Relaxed point defects in ScGeTe3 (P-31m)

Each is one defect in a periodic cell, named by the atoms that it adds and removes. Nearby atoms may have rearranged, and its site needn't be the most stable one. Unless it was free, the lattice is the bulk crystal's, which may come from another functional.

One Ge vacancy (Ge11Sc12Te36), relaxed in r2SCAN+rVV10:
59
Lattice="-10.6364 -6.1409 0 10.6364 -6.1409 0 -21.2728 0 14.2999" pbc="T T T"
Sc -3.465 -10.07 0.178
Sc -3.465 -2.213 0.178
Ge -3.69 -6.142 1.211
Ge 3.674 -6.142 1.215
Te -8.736 -6.142 1.439
Te 2.322 -8.253 1.804
Te 2.322 -4.03 1.804
Te -1.255 -9.373 1.888
Te -5 -8.225 1.947
Te 6.15 -6.142 1.927
Te -5 -4.058 1.947
Te -1.255 -2.91 1.888
Te -1.15 -6.142 1.955
Te -5.87 -10.13 5.311
Te -9.419 -8.307 5.297
Te -13.141 -6.142 5.3
Te -6.093 -6.142 5.31
Te 1.025 -6.142 5.325
Te -9.419 -3.977 5.297
Te -5.87 -2.153 5.311
Te -2.353 -8.289 5.36
Te -2.353 -3.994 5.36
Ge -17.753 -6.142 5.988
Ge -10.652 -6.142 5.974
Ge -3.611 -6.142 6.02
Sc -10.668 -10.227 7.185
Sc -14.213 -8.177 7.184
Sc -7.123 -8.192 7.172
Sc -14.213 -4.106 7.184
Sc -7.123 -4.091 7.172
Sc -10.668 -2.056 7.185
Ge -17.742 -6.142 8.379
Ge -10.655 -6.142 8.364
Ge -3.594 -6.142 8.404
Te -15.466 -10.11 9.046
Te -18.995 -8.302 9.038
Te -11.912 -8.287 9.049
Te -22.36 -6.142 9.035
Te -8.163 -6.142 9.037
Te -18.995 -3.981 9.038
Te -11.912 -3.996 9.049
Te -15.466 -2.173 9.046
Te -15.251 -6.142 9.066
Te -20.011 -10.13 12.346
Te -20.016 -6.142 12.295
Te -20.011 -2.153 12.346
Te -23.557 -8.266 12.373
Te -27.295 -6.142 12.404
Te -23.557 -4.017 12.373
Te -16.31 -8.312 12.471
Te -16.31 -3.971 12.471
Ge -24.809 -6.142 13.111
Ge -17.542 -6.142 13.127
Te -12.749 -6.142 13.116
Ge -10.178 -6.142 13.567
Sc -21.166 -8.115 14.1
Sc -21.166 -4.168 14.1
Sc -17.756 -10.224 14.234
Sc -17.756 -2.059 14.234
